Relaxed point defects in Zr10Sn3In3 (P-62m)

Each is one defect in a periodic cell, named by the atoms that it adds and removes. Nearby atoms may have rearranged, and its site needn't be the most stable one. Unless it was free, the lattice is the bulk crystal's, which may come from another functional.

One Zr vacancy (In9Sn9Zr29), relaxed in r2SCAN+rVV10:
47
Lattice="8.4885 0 -5.8069 -4.2443 7.3513 -5.8069 4.2443 7.3513 5.8069" pbc="T T T"
Zr 5.272 5.57 -8.7
Zr 2.198 7.373 -8.718
Zr 5.255 9.055 -8.672
Zr 7.482 1.721 -5.828
Zr 3.235 5.558 -5.802
Sn 0.927 7.342 -5.814
Zr -2.187 7.374 -5.802
Zr 6.238 7.362 -5.828
Zr 3.217 9.136 -5.822
Sn 5.903 10.248 -5.817
Zr 7.457 12.92 -5.822
Sn 5.954 4.452 -5.726
Zr 4.219 2.443 -4.353
Zr 0 4.901 -4.359
Zr 0.018 9.784 -4.353
Zr 8.495 9.827 -4.353
Zr 4.244 12.252 -4.362
In 6.832 2.944 -2.981
In 7.622 7.314 -2.981
In 2.544 4.461 -2.88
Zr 5.214 5.624 -2.865
In -0.891 7.324 -2.88
Zr 2.188 7.352 -2.893
Zr 5.286 9.112 -2.911
In 2.587 10.24 -2.901
In 6.815 11.823 -2.901
Zr 4.245 2.457 -1.451
Zr 8.489 4.901 -1.546
Zr -0.006 9.799 -1.451
Zr 8.494 9.797 -1.451
Zr 4.244 12.252 -1.457
Zr 0 4.901 -1.302
Sn 5.923 4.467 -0.01
Zr 3.257 5.619 -0.021
Zr 6.303 7.349 -0.015
Sn 9.395 7.339 -0.01
Zr 3.196 9.122 0.005
Sn 5.895 10.228 -0.007
Sn 1.667 11.835 -0.007
Sn 1.656 2.931 0.081
Sn 0.878 7.32 0.081
In 2.523 4.445 2.826
Zr 5.248 5.568 2.896
In 7.575 7.342 2.905
Zr 2.264 7.375 2.942
Zr 5.273 9.132 2.914
In 2.591 10.269 2.927

One In vacancy (In8Sn9Zr30, net moment 2.5 μB), relaxed in r2SCAN+rVV10:
47
Lattice="8.4885 0 -5.8069 -4.2443 7.3513 -5.8069 4.2443 7.3513 5.8069" pbc="T T T"
Zr 5.33 5.668 -8.729
Zr 2.211 7.351 -8.709
Zr 5.33 9.035 -8.729
Zr 7.45 1.773 -5.821
Sn 5.9 4.465 -5.83
Zr 3.224 5.582 -5.792
Zr -2.226 7.351 -5.827
Sn 0.924 7.351 -5.814
Zr 6.272 7.351 -5.783
Zr 3.224 9.121 -5.792
Sn 5.9 10.238 -5.83
Zr 7.45 12.929 -5.821
Zr 8.472 4.905 -4.386
Zr 8.472 9.798 -4.386
Zr 4.264 2.451 -4.343
Zr -0.053 5.013 -4.332
Zr -0.053 9.689 -4.332
Zr 4.264 12.252 -4.343
In 6.859 2.873 -2.903
In 2.55 4.446 -2.906
Zr 5.275 5.546 -2.89
Zr 2.32 7.351 -2.898
In 7.574 7.351 -2.908
Zr 5.275 9.157 -2.89
In 2.55 10.256 -2.906
In 6.859 11.829 -2.903
Zr 8.468 4.907 -1.452
Zr -0.041 5.021 -1.493
Zr -0.041 9.681 -1.493
Zr 8.468 9.796 -1.452
Zr 4.253 2.459 -1.427
Zr 4.253 12.243 -1.427
Sn 1.638 2.904 -0.035
Zr 3.228 5.567 -0.003
Sn 0.936 7.351 0.003
Zr 6.275 7.351 -0.002
Sn 9.39 7.351 -0.003
Zr 3.228 9.135 -0.003
Sn 1.638 11.798 -0.035
Sn 5.905 4.448 0.053
Sn 5.905 10.255 0.053
In 2.565 4.437 2.9
Zr 5.254 5.585 2.904
Zr 2.193 7.351 2.895
In 7.585 7.351 2.911
Zr 5.254 9.118 2.904
In 2.565 10.265 2.9

One Sn vacancy (In9Sn8Zr30, net moment 2.6 μB), relaxed in r2SCAN+rVV10:
47
Lattice="8.4885 0 -5.8069 -4.2443 7.3513 -5.8069 4.2443 7.3513 5.8069" pbc="T T T"
Zr 5.266 5.584 -8.725
Zr 2.224 7.351 -8.742
Zr 5.266 9.119 -8.725
Zr 7.459 1.803 -5.822
Sn 5.867 4.481 -5.802
Zr 3.158 5.679 -5.79
Zr -2.332 7.351 -5.816
Zr 6.29 7.351 -5.813
Zr 3.158 9.024 -5.79
Sn 5.867 10.221 -5.802
Zr 7.459 12.9 -5.822
Zr 8.467 4.9 -4.364
Zr 0.052 5.003 -4.378
Zr 0.052 9.7 -4.378
Zr 8.467 9.803 -4.364
Zr 4.258 2.438 -4.318
Zr 4.258 12.265 -4.318
In 6.83 2.894 -2.883
In 2.603 4.441 -2.865
Zr 5.282 5.587 -2.886
In -0.914 7.351 -2.915
Zr 2.232 7.351 -2.874
In 7.598 7.351 -2.901
Zr 5.282 9.116 -2.886
In 2.603 10.262 -2.865
In 6.83 11.809 -2.883
Zr -0.017 4.903 -1.482
Zr 8.509 4.906 -1.455
Zr -0.017 9.799 -1.482
Zr 8.509 9.797 -1.455
Zr 4.287 2.336 -1.413
Zr 4.287 12.366 -1.413
Sn 1.684 2.902 -0.003
Sn 5.924 4.443 0.003
Zr 3.235 5.581 0.004
Sn 0.914 7.351 -0.001
Zr 6.294 7.351 0.012
Sn 9.41 7.351 -0.002
Zr 3.235 9.122 0.004
Sn 5.924 10.259 0.003
Sn 1.684 11.8 -0.003
In 2.58 4.443 2.853
Zr 5.261 5.571 2.902
Zr 2.216 7.351 2.906
In 7.563 7.351 2.912
Zr 5.261 9.131 2.902
In 2.58 10.26 2.853
